Relaxed point defects in MgCd4Se5 (P3m1)

Each is one defect in a periodic cell, named by the atoms that it adds and removes. Nearby atoms may have rearranged, and its site needn't be the most stable one. Unless it was free, the lattice is the bulk crystal's, which may come from another functional.

Mg in place of one Se atom (Cd32Mg9Se39, charge -2), loosely relaxed in r2SCAN:
80
Lattice="8.6343 0 0 4.3172 7.4776 0 0 0 35.1317" pbc="T T T"
Mg 6.448 3.736 0.025
Mg 10.755 3.736 0.021
Mg 8.603 7.46 0.048
Mg 12.917 7.455 0.033
Se 4.279 2.496 0.696
Se 8.598 2.48 0.714
Se 6.438 6.223 0.743
Se 10.758 6.219 0.75
Cd 4.307 2.446 3.385
Cd 8.634 2.381 3.41
Cd 6.474 6.135 3.465
Cd 10.807 6.126 3.475
Se 8.629 7.449 4.202
Se 2.129 3.643 4.289
Se 6.47 3.647 4.261
Se 4.309 7.406 4.291
Mg 4.303 0.036 6.823
Mg 6.515 3.613 6.908
Mg 10.664 3.636 6.945
Mg 12.911 7.447 6.957
Se 6.498 6.169 7.35
Se 10.704 6.184 7.424
Se 4.275 2.506 7.593
Se 8.574 2.389 7.724
Cd 6.604 6.501 9.993
Cd 11.061 6.089 10.127
Cd 4.259 2.582 10.355
Cd 9.239 1.056 10.882
Se 4.534 0.05 11.06
Se 10.503 3.43 11.108
Se 6.352 4.051 11.226
Mg 4.39 5.676 11.801
Cd 8.585 0.416 13.547
Cd 4.332 0.114 13.727
Cd 10.737 3.947 13.683
Cd 6.485 3.995 13.911
Se 4.303 2.632 14.678
Se 10.836 6.411 14.717
Se 8.628 2.741 14.84
Se 6.448 6.505 14.755
Cd 4.357 2.539 17.301
Cd 10.794 6.272 17.311
Cd 8.676 2.553 17.441
Cd 6.558 6.301 17.356
Se 4.355 0.102 18.338
Se 8.645 0.051 18.297
Se 2.208 3.821 18.326
Se 6.474 3.829 18.318
Cd 8.589 0.153 20.91
Cd 6.422 3.907 20.936
Cd 10.75 3.906 20.942
Cd 4.272 0.183 20.953
Se 4.287 2.645 21.904
Se 8.603 2.623 21.868
Se 6.449 6.374 21.886
Se 10.765 6.375 21.886
Cd 4.347 2.507 24.531
Cd 8.662 2.498 24.5
Cd 6.504 6.239 24.515
Cd 10.824 6.236 24.516
Se 4.331 0.03 25.447
Se 8.647 0.031 25.447
Se 6.495 3.77 25.452
Se 10.798 3.766 25.45
Cd 4.268 0.075 28.092
Cd 8.585 0.074 28.093
Cd 6.426 3.813 28.098
Cd 10.74 3.81 28.097
Se 4.283 2.543 29.016
Se 8.599 2.541 29.014
Se 6.443 6.284 29.012
Se 10.759 6.282 29.009
Cd 4.336 2.421 31.677
Cd 8.651 2.42 31.673
Cd 6.497 6.167 31.67
Cd 10.808 6.166 31.667
Se 2.159 3.694 32.562
Se 6.48 3.695 32.566
Se 4.319 7.427 32.571
Se 8.638 7.429 32.58

Mg in place of one Se atom (Cd32Mg9Se39, charge +1, atomic moments summing to 0.5 μB), relaxed in r2SCAN:
80
Lattice="8.6343 0 0 4.3172 7.4776 0 0 0 35.1317" pbc="T T T"
Se 4.25 2.554 0.616
Se 8.556 2.552 0.637
Se 6.418 6.292 0.652
Se 10.692 6.295 0.656
Cd 4.325 2.484 3.32
Cd 8.636 2.486 3.34
Cd 6.493 6.221 3.348
Cd 10.784 6.223 3.352
Se 8.627 0.009 4.234
Se 6.465 3.748 4.245
Se 10.788 3.746 4.238
Se 4.308 0.024 4.254
Mg 8.633 0.054 6.845
Mg 10.792 3.792 6.849
Mg 4.315 0.058 6.858
Mg 6.474 3.792 6.852
Se 4.314 2.556 7.607
Se 8.631 2.552 7.603
Se 6.472 6.291 7.605
Se 10.79 6.292 7.603
Cd 4.386 2.498 10.279
Cd 8.698 2.499 10.279
Cd 6.545 6.236 10.28
Cd 10.858 6.241 10.278
Se 0.055 0.027 11.199
Se 4.37 0.029 11.211
Se 2.213 3.767 11.195
Se 6.528 3.766 11.212
Cd 4.344 0.109 13.875
Cd 8.673 0.098 13.86
Cd 6.496 3.841 13.875
Cd 10.83 3.84 13.852
Se 4.356 2.575 14.826
Se 8.686 2.572 14.779
Se 6.524 6.31 14.813
Se 10.844 6.309 14.783
Cd 8.773 2.488 17.417
Cd 10.93 6.214 17.423
Cd 4.402 2.493 17.482
Cd 6.615 6.209 17.464
Se 0.115 0.02 18.379
Se 4.448 0.004 18.38
Se 6.59 3.726 18.369
Se 2.234 3.775 18.447
Cd 4.451 0.031 21.016
Cd 8.651 0.124 20.996
Cd 6.586 3.75 21
Cd 10.774 3.873 21.1
Se 4.361 2.545 21.822
Se 6.559 6.261 21.856
Se 8.699 2.514 22.144
Se 10.931 6.326 22.14
Cd 4.148 2.479 24.398
Cd 7.019 5.932 24.369
Cd 8.625 2.001 24.795
Cd 11.238 6.533 24.806
Se 4.417 0.072 25.437
Se 10.735 3.869 25.493
Se 6.29 3.734 25.557
Mg 4.182 4.698 26.877
Cd 8.372 0.22 27.018
Cd 4.124 0.141 28.096
Cd 10.237 3.834 28.205
Cd 6.637 3.763 28.347
Se 6.175 6.332 28.698
Se 4.148 2.725 28.825
Se 10.721 6.36 28.802
Se 8.486 2.105 28.994
Cd 6.35 6.28 31.436
Cd 10.701 6.269 31.495
Cd 4.245 2.561 31.584
Cd 8.582 2.407 31.751
Se 4.193 0.051 32.345
Se 6.419 3.814 32.383
Se 10.698 3.805 32.434
Se 12.846 7.409 32.517
Mg 4.236 0.059 35.005
Mg 6.407 3.809 35.034
Mg 8.558 0.032 35.127
Mg 10.719 3.804 35.065

Mg in place of one Se atom (Cd32Mg9Se39, charge -1, atomic moments summing to 0.4 μB), relaxed in r2SCAN:
80
Lattice="8.6343 0 0 4.3172 7.4776 0 0 0 35.1317" pbc="T T T"
Mg 6.448 3.732 0.001
Mg 10.758 3.732 0.004
Mg 8.606 7.464 0.028
Mg 12.918 7.455 0.017
Se 4.283 2.496 0.705
Se 8.598 2.481 0.705
Se 6.441 6.22 0.729
Se 10.758 6.218 0.738
Cd 4.317 2.446 3.391
Cd 8.632 2.389 3.391
Cd 6.483 6.128 3.432
Cd 10.799 6.121 3.446
Se 8.627 7.442 4.22
Se 2.129 3.644 4.297
Se 6.478 3.654 4.296
Se 4.31 7.402 4.276
Mg 4.29 0.022 6.822
Mg 6.537 3.61 6.933
Mg 10.65 3.626 6.934
Mg 12.888 7.456 6.901
Se 6.473 6.179 7.435
Se 10.695 6.175 7.453
Se 4.276 2.506 7.587
Se 8.585 2.364 7.8
Cd 6.697 6.432 10.045
Cd 11.015 6.112 10.126
Cd 4.243 2.6 10.287
Cd 9.255 1.083 10.979
Se 4.523 0.09 11.094
Se 10.512 3.459 11.128
Se 6.342 4.02 11.236
Mg 4.367 5.642 11.759
Cd 8.61 0.406 13.627
Cd 10.73 3.926 13.705
Cd 4.324 0.144 13.751
Cd 6.47 3.982 13.914
Se 4.294 2.642 14.7
Se 10.84 6.41 14.692
Se 6.453 6.491 14.755
Se 8.618 2.751 14.85
Cd 4.349 2.55 17.332
Cd 10.822 6.289 17.313
Cd 6.543 6.306 17.373
Cd 8.669 2.563 17.462
Se 4.359 0.097 18.314
Se 8.651 0.066 18.305
Se 6.47 3.836 18.318
Se 10.835 3.839 18.315
Cd 8.59 0.146 20.934
Cd 4.278 0.161 20.948
Cd 6.425 3.897 20.949
Cd 10.756 3.9 20.946
Se 4.289 2.625 21.886
Se 8.608 2.62 21.861
Se 6.453 6.366 21.876
Se 10.766 6.364 21.881
Cd 4.345 2.503 24.528
Cd 8.661 2.504 24.505
Cd 6.502 6.242 24.518
Cd 10.822 6.241 24.523
Se 4.328 0.03 25.436
Se 8.647 0.035 25.432
Se 6.49 3.771 25.435
Se 10.801 3.769 25.435
Cd 4.272 0.071 28.092
Cd 8.59 0.071 28.09
Cd 6.431 3.809 28.093
Cd 10.746 3.808 28.094
Se 4.288 2.541 28.992
Se 8.604 2.539 28.992
Se 6.446 6.28 28.99
Se 10.764 6.28 28.988
Cd 4.331 2.431 31.661
Cd 8.649 2.429 31.66
Cd 6.493 6.177 31.658
Cd 10.805 6.175 31.655
Se 2.157 3.702 32.54
Se 6.477 3.703 32.539
Se 4.316 7.436 32.549
Se 8.635 7.439 32.557

Cd in place of one Se atom (Cd33Mg8Se39, charge +2), relaxed in r2SCAN:
80
Lattice="8.6343 0 0 4.3172 7.4776 0 0 0 35.1317" pbc="T T T"
Mg 8.623 0.018 0.026
Mg 4.305 0.017 0.143
Mg 6.461 3.755 0.141
Mg 10.788 3.753 0.14
Se 8.62 2.5 0.728
Se 6.444 6.262 0.735
Se 10.793 6.261 0.731
Se 4.304 2.513 0.772
Cd 8.659 2.441 3.42
Cd 6.486 6.196 3.426
Cd 10.829 6.194 3.424
Cd 4.341 2.449 3.457
Se 2.162 3.721 4.278
Se 6.495 3.721 4.276
Se 8.646 7.444 4.275
Se 4.327 7.458 4.294
Mg 4.301 0.022 6.857
Mg 8.617 0.027 6.872
Mg 6.462 3.766 6.858
Mg 10.774 3.766 6.86
Se 4.297 2.523 7.568
Se 8.614 2.526 7.584
Se 6.456 6.263 7.58
Se 10.772 6.263 7.582
Cd 4.349 2.443 10.208
Cd 8.665 2.441 10.224
Cd 6.508 6.182 10.22
Cd 10.824 6.185 10.222
Se 2.178 3.711 11.118
Se 6.49 3.71 11.122
Se 4.335 7.448 11.132
Se 8.651 7.454 11.125
Cd 4.269 0.071 13.74
Cd 8.588 0.067 13.75
Cd 6.422 3.806 13.737
Cd 10.75 3.805 13.732
Se 4.285 2.537 14.677
Se 8.604 2.542 14.661
Se 6.45 6.272 14.669
Se 10.759 6.272 14.664
Cd 4.358 2.42 17.271
Cd 8.682 2.447 17.251
Cd 6.565 6.13 17.258
Cd 10.813 6.134 17.254
Se 4.353 7.421 18.135
Se 6.506 3.678 18.245
Se 8.67 7.431 18.241
Se 2.182 3.687 18.253
Cd 0.008 0.006 20.671
Cd 4.295 0.058 20.826
Cd 6.437 3.763 20.831
Cd 10.795 3.76 20.843
Se 4.318 2.504 21.816
Se 8.636 2.454 21.849
Se 10.812 6.248 21.848
Se 6.49 6.23 21.855
Cd 4.338 7.437 23.805
Cd 4.296 2.511 24.411
Cd 8.615 2.795 24.477
Cd 6.722 6.099 24.546
Cd 10.513 6.103 24.495
Se 4.314 0.095 25.521
Se 2.186 3.724 25.515
Se 6.411 3.704 25.52
Cd 2.202 3.756 28.212
Cd 6.414 3.778 28.242
Cd 4.281 0.066 28.264
Cd 8.573 0.095 29.094
Se 4.316 2.509 29.096
Se 8.633 2.648 29.084
Se 6.478 6.243 29.062
Se 10.714 6.206 29.074
Cd 4.356 2.432 31.823
Cd 8.665 2.54 31.844
Cd 10.759 6.146 31.83
Cd 6.552 6.157 31.811
Se 4.326 7.465 32.465
Se 2.207 3.699 32.645
Se 6.472 3.712 32.646
Se 8.646 7.455 32.649

Cd in place of one Se atom (Cd33Mg8Se39, charge -2), relaxed in r2SCAN:
80
Lattice="8.6343 0 0 4.3172 7.4776 0 0 0 35.1317" pbc="T T T"
Mg 6.487 3.714 -0.002
Mg 4.321 7.437 0.002
Mg 8.637 7.44 0.013
Se 4.315 2.474 0.667
Se 8.633 2.456 0.704
Se 6.474 6.204 0.721
Se 10.793 6.197 0.714
Cd 8.668 2.341 3.405
Cd 4.348 2.41 3.353
Cd 6.515 6.111 3.437
Cd 10.839 6.099 3.423
Se 6.502 3.623 4.236
Se 8.67 7.418 4.196
Se 2.17 3.62 4.254
Se 4.337 7.361 4.282
Mg 4.332 0.015 6.815
Mg 6.531 3.595 6.879
Mg 10.685 3.6 6.898
Mg 4.299 7.424 6.949
Se 6.522 6.152 7.335
Se 10.725 6.142 7.447
Se 4.294 2.492 7.585
Se 8.591 2.374 7.678
Cd 6.561 6.453 9.988
Cd 10.708 5.907 10.144
Cd 4.265 2.664 10.346
Cd 9.166 1.001 10.88
Se 4.447 0.093 11.074
Se 10.433 3.296 11.1
Se 6.43 3.991 11.17
Cd 4.261 5.755 11.658
Cd 8.563 0.342 13.607
Cd 10.845 4.082 13.602
Cd 4.279 0.178 13.765
Cd 6.497 4.017 13.84
Se 4.317 2.693 14.671
Se 8.681 2.772 14.729
Se 6.437 6.498 14.762
Se 10.769 6.478 14.767
Cd 4.324 2.6 17.293
Cd 8.641 2.614 17.326
Cd 6.53 6.343 17.365
Cd 10.769 6.33 17.366
Se 8.628 0.132 18.279
Se 4.316 0.165 18.344
Se 6.457 3.865 18.301
Se 10.797 3.858 18.312
Cd 8.573 0.206 20.894
Cd 6.407 3.941 20.921
Cd 10.726 3.95 20.931
Cd 4.242 0.231 20.961
Se 4.267 2.694 21.896
Se 8.585 2.666 21.865
Se 6.423 6.407 21.875
Se 10.748 6.421 21.867
Cd 4.34 2.528 24.523
Cd 8.658 2.523 24.496
Cd 6.495 6.259 24.505
Cd 10.82 6.262 24.496
Se 4.324 0.049 25.427
Se 8.641 0.054 25.43
Se 6.489 3.791 25.437
Se 10.795 3.795 25.433
Cd 4.29 0.079 28.075
Cd 8.605 0.08 28.077
Cd 6.448 3.817 28.085
Cd 10.763 3.818 28.08
Se 4.304 2.546 28.993
Se 8.622 2.546 28.992
Se 6.464 6.288 28.988
Se 10.78 6.287 28.99
Cd 8.674 2.407 31.648
Cd 6.521 6.153 31.644
Cd 10.833 6.15 31.646
Cd 4.36 2.409 31.651
Se 2.183 3.679 32.537
Se 6.505 3.682 32.54
Se 4.345 7.414 32.543
Se 8.663 7.417 32.55
Mg 2.152 3.708 35.125

Cd in place of one Se atom (Cd33Mg8Se39, charge +1, atomic moments summing to 0.5 μB), relaxed in r2SCAN:
80
Lattice="8.6343 0 0 4.3172 7.4776 0 0 0 35.1317" pbc="T T T"
Mg 8.624 0.023 0.009
Mg 4.304 0.017 0.08
Mg 6.462 3.763 0.077
Mg 10.79 3.757 0.083
Se 8.62 2.512 0.731
Se 6.449 6.264 0.74
Se 10.788 6.262 0.733
Se 4.307 2.514 0.757
Cd 8.659 2.448 3.411
Cd 4.345 2.451 3.434
Cd 6.493 6.195 3.42
Cd 10.825 6.194 3.414
Se 2.167 3.721 4.287
Se 6.492 3.721 4.291
Se 4.327 7.461 4.3
Se 8.646 7.451 4.29
Mg 4.301 0.024 6.875
Mg 8.617 0.027 6.883
Mg 6.46 3.765 6.876
Mg 10.776 3.765 6.872
Se 4.297 2.523 7.599
Se 8.615 2.526 7.601
Se 6.456 6.263 7.6
Se 10.772 6.261 7.6
Cd 4.342 2.447 10.256
Cd 8.663 2.451 10.256
Cd 6.503 6.187 10.255
Cd 10.818 6.185 10.255
Se 6.487 3.716 11.148
Se 4.328 7.456 11.145
Se 2.171 3.717 11.155
Se 8.646 7.454 11.152
Cd 4.264 0.068 13.793
Cd 8.577 0.071 13.783
Cd 6.424 3.811 13.788
Cd 10.737 3.813 13.798
Se 4.28 2.542 14.682
Se 8.594 2.538 14.692
Se 6.432 6.281 14.689
Se 10.757 6.284 14.702
Cd 4.327 2.47 17.309
Cd 8.638 2.454 17.32
Cd 6.493 6.197 17.316
Cd 10.804 6.206 17.335
Se 4.304 0.003 18.23
Se 6.466 3.735 18.242
Se 10.782 3.727 18.219
Se 4.319 7.466 18.266
Cd 4.187 0.089 20.848
Cd 10.698 3.802 20.833
Cd 8.443 0.175 20.871
Cd 6.382 3.839 20.859
Se 4.242 2.556 21.778
Se 10.663 6.272 21.775
Se 8.554 2.617 21.854
Se 6.372 6.305 21.882
Cd 4.284 2.514 24.385
Cd 7.122 5.824 24.387
Cd 10.743 6.056 24.441
Cd 4.589 7.156 24.378
Cd 8.722 2.374 24.571
Se 4.441 0.048 25.437
Se 6.493 3.574 25.461
Se 2.18 3.678 25.478
Cd 4.291 0.054 28.123
Cd 2.24 3.756 28.1
Cd 6.411 3.784 28.117
Cd 8.561 0.13 28.82
Se 10.729 6.205 29.043
Se 6.466 6.257 28.993
Se 4.338 2.486 29.054
Se 8.649 2.675 29.056
Cd 4.365 2.434 31.746
Cd 6.529 6.18 31.713
Cd 8.67 2.522 31.772
Cd 10.787 6.164 31.76
Se 4.331 7.473 32.504
Se 2.209 3.708 32.612
Se 6.48 3.73 32.603
Se 8.643 7.45 32.605

Cd in place of one Se atom (Cd33Mg8Se39, charge -1, atomic moments summing to 0.5 μB), relaxed in r2SCAN:
80
Lattice="8.6343 0 0 4.3172 7.4776 0 0 0 35.1317" pbc="T T T"
Mg 8.632 7.445 0
Se 4.312 2.473 0.69
Se 8.626 2.459 0.7
Se 6.47 6.204 0.717
Se 10.786 6.198 0.709
Cd 4.348 2.412 3.375
Cd 8.661 2.358 3.391
Cd 6.514 6.11 3.418
Cd 10.826 6.099 3.405
Se 8.663 7.413 4.224
Se 2.161 3.626 4.27
Se 6.503 3.634 4.27
Se 4.33 7.368 4.269
Mg 4.322 0.001 6.83
Mg 6.543 3.612 6.903
Mg 10.674 3.601 6.899
Mg 12.915 7.443 6.896
Se 6.496 6.175 7.438
Se 10.728 6.143 7.51
Se 4.295 2.492 7.572
Se 8.593 2.365 7.733
Cd 6.69 6.419 10.069
Cd 10.656 5.918 10.18
Cd 4.264 2.676 10.272
Cd 9.183 1.033 10.89
Se 4.486 0.149 11.122
Se 10.452 3.323 11.096
Se 6.437 3.97 11.155
Cd 4.255 5.737 11.63
Cd 10.823 4.03 13.618
Cd 8.564 0.316 13.665
Cd 4.283 0.197 13.796
Cd 6.476 4 13.825
Se 4.307 2.699 14.692
Se 8.66 2.758 14.721
Se 6.436 6.482 14.749
Se 10.768 6.444 14.751
Cd 4.327 2.606 17.322
Cd 8.644 2.606 17.331
Cd 6.511 6.346 17.371
Cd 10.79 6.33 17.368
Se 8.631 0.134 18.282
Se 4.32 0.153 18.316
Se 6.468 3.867 18.291
Se 10.792 3.858 18.298
Cd 4.257 0.206 20.947
Cd 8.578 0.194 20.911
Cd 6.422 3.929 20.923
Cd 10.737 3.932 20.927
Se 4.28 2.673 21.872
Se 8.596 2.658 21.858
Se 6.433 6.397 21.858
Se 10.755 6.402 21.857
Cd 4.343 2.528 24.512
Cd 8.66 2.525 24.497
Cd 6.498 6.263 24.498
Cd 10.82 6.264 24.495
Se 4.326 0.052 25.414
Se 8.644 0.054 25.416
Se 6.489 3.793 25.42
Se 10.8 3.795 25.419
Cd 4.288 0.08 28.069
Cd 8.605 0.08 28.071
Cd 6.447 3.819 28.076
Cd 10.763 3.819 28.074
Se 4.303 2.549 28.974
Se 8.62 2.548 28.975
Se 6.462 6.29 28.973
Se 10.779 6.29 28.974
Cd 4.352 2.421 31.639
Cd 8.667 2.419 31.638
Cd 6.511 6.164 31.636
Cd 10.825 6.162 31.637
Se 2.177 3.69 32.524
Se 6.497 3.692 32.526
Se 4.337 7.426 32.53
Se 8.654 7.429 32.534
Mg 2.151 3.707 35.117
Mg 6.478 3.712 35.12
Mg 4.315 7.439 35.126

One Cd vacancy (Cd71Mg18Se90, charge -2), relaxed in r2SCAN:
179
Lattice="12.9515 0 0 6.4758 11.2163 0 0 0 35.1317" pbc="T T T"
Se 4.33 2.49 0.739
Se 8.646 2.49 0.739
Se 12.964 2.491 0.741
Se 6.489 6.229 0.74
Se 10.806 6.23 0.739
Se 15.123 6.23 0.739
Se 8.648 9.968 0.739
Se 12.964 9.968 0.739
Se 17.281 9.968 0.739
Cd 4.318 2.48 3.408
Cd 8.634 2.48 3.408
Cd 12.951 2.482 3.412
Cd 6.476 6.219 3.41
Cd 10.792 6.221 3.408
Cd 15.11 6.221 3.408
Cd 8.635 9.958 3.408
Cd 12.951 9.959 3.408
Cd 17.268 9.957 3.408
Se 2.164 3.731 4.316
Se 6.48 3.729 4.317
Se 10.795 3.731 4.317
Se 4.321 7.468 4.318
Se 8.638 7.469 4.318
Se 12.955 7.469 4.317
Se 6.479 11.206 4.315
Se 10.797 11.207 4.319
Se 15.114 11.206 4.318
Mg 2.175 3.737 6.913
Mg 6.491 3.733 6.913
Mg 10.805 3.736 6.914
Mg 4.33 7.475 6.916
Mg 8.651 7.474 6.914
Mg 12.965 7.474 6.914
Mg 6.489 11.21 6.912
Mg 10.809 11.211 6.916
Mg 15.123 11.211 6.915
Se 4.333 2.489 7.626
Se 8.648 2.487 7.627
Se 12.967 2.49 7.612
Se 6.491 6.228 7.624
Se 10.808 6.23 7.629
Se 15.124 6.23 7.628
Se 8.65 9.967 7.627
Se 12.966 9.967 7.637
Se 17.282 9.968 7.629
Cd 4.314 2.478 10.324
Cd 8.64 2.474 10.326
Cd 12.952 2.48 10.308
Cd 6.48 6.216 10.32
Cd 10.798 6.212 10.329
Cd 15.106 6.212 10.328
Cd 12.953 9.949 10.336
Cd 8.63 9.959 10.326
Cd 17.271 9.962 10.33
Se 2.161 3.724 11.191
Se 6.482 3.725 11.193
Se 10.8 3.723 11.192
Se 4.322 7.465 11.191
Se 8.641 7.466 11.198
Se 12.956 7.461 11.217
Se 6.48 11.21 11.191
Se 10.797 11.204 11.203
Se 15.114 11.203 11.212
Cd 4.313 0.009 13.91
Cd 8.678 0.008 13.924
Cd 12.974 0.129 13.905
Cd 6.504 3.725 13.896
Cd 10.936 3.662 13.906
Cd 15.02 3.666 13.907
Cd 12.975 7.437 13.933
Cd 4.333 7.481 13.891
Cd 8.677 7.48 13.902
Se 4.324 2.507 14.739
Se 8.672 2.506 14.747
Se 6.498 6.227 14.75
Se 15.147 6.196 14.746
Se 8.626 9.97 14.745
Se 12.965 9.96 14.724
Se 17.313 9.967 14.743
Se 10.803 6.19 14.753
Se 12.976 2.485 14.962
Cd 4.213 2.551 17.443
Cd 6.479 6.226 17.439
Cd 12.931 9.941 17.401
Cd 8.485 10.038 17.449
Cd 8.755 2.546 17.456
Cd 10.783 6.051 17.462
Cd 15.127 6.08 17.453
Cd 17.386 10.04 17.45
Se 12.936 0.268 18.185
Se 11.017 3.573 18.194
Se 14.928 3.61 18.201
Se 15.106 11.204 18.25
Se 6.488 3.708 18.26
Se 12.953 7.437 18.25
Se 8.665 7.489 18.251
Se 17.257 7.493 18.259
Se 10.775 11.211 18.253
Cd 0.017 0.028 20.761
Cd 2.178 3.73 20.777
Cd 10.837 3.718 20.774
Cd 4.326 0.006 20.89
Cd 8.657 0.001 20.884
Cd 6.502 3.727 20.898
Cd 4.327 7.489 20.899
Cd 8.672 7.488 20.889
Cd 12.972 7.461 20.886
Se 4.325 2.499 21.827
Se 8.668 2.494 21.822
Se 12.978 2.493 21.834
Se 6.496 6.232 21.818
Se 10.808 6.202 21.816
Se 15.13 6.21 21.824
Se 8.626 9.981 21.816
Se 12.963 9.96 21.818
Se 17.301 9.982 21.819
Cd 8.633 2.478 24.449
Cd 12.945 2.478 24.44
Cd 6.469 6.219 24.45
Cd 10.785 6.207 24.444
Cd 8.616 9.964 24.445
Cd 12.941 9.953 24.45
Cd 17.266 9.962 24.446
Cd 4.303 2.482 24.456
Cd 15.101 6.21 24.453
Se 2.154 3.727 25.414
Se 6.475 3.728 25.397
Se 10.791 3.726 25.41
Se 4.314 7.469 25.394
Se 8.634 7.47 25.393
Se 12.946 7.464 25.397
Se 6.47 11.208 25.411
Se 10.787 11.204 25.396
Se 15.105 11.203 25.397
Cd 0.018 0.004 28.045
Cd 4.334 0.003 28.034
Cd 8.654 0.002 28.035
Cd 2.177 3.742 28.048
Cd 6.496 3.742 28.034
Cd 10.811 3.742 28.043
Cd 4.337 7.481 28.032
Cd 8.653 7.481 28.03
Cd 12.969 7.479 28.035
Se 4.334 2.491 28.974
Se 8.647 2.49 28.974
Se 12.965 2.493 28.982
Se 6.49 6.231 28.971
Se 10.805 6.233 28.975
Se 15.125 6.235 28.974
Se 8.649 9.968 28.974
Se 12.965 9.969 28.97
Se 17.281 9.968 28.975
Cd 4.313 2.481 31.618
Cd 8.629 2.481 31.618
Cd 12.946 2.481 31.624
Cd 6.471 6.22 31.615
Cd 10.787 6.221 31.619
Cd 15.105 6.221 31.618
Cd 8.63 9.959 31.617
Cd 12.946 9.958 31.614
Cd 17.263 9.958 31.619
Se 6.476 3.732 32.549
Se 4.318 7.469 32.549
Se 8.633 7.47 32.55
Se 12.951 7.47 32.549
Se 10.793 11.208 32.548
Se 15.109 11.208 32.549
Se 2.16 3.731 32.55
Se 10.791 3.731 32.551
Se 6.475 11.207 32.551
Mg 2.171 3.735 35.123
Mg 6.488 3.736 35.121
Mg 10.805 3.735 35.123
Mg 4.33 7.474 35.121
Mg 8.646 7.474 35.121
Mg 12.964 7.475 35.121
Mg 6.488 11.213 35.123
Mg 10.806 11.213 35.12
Mg 15.122 11.212 35.12
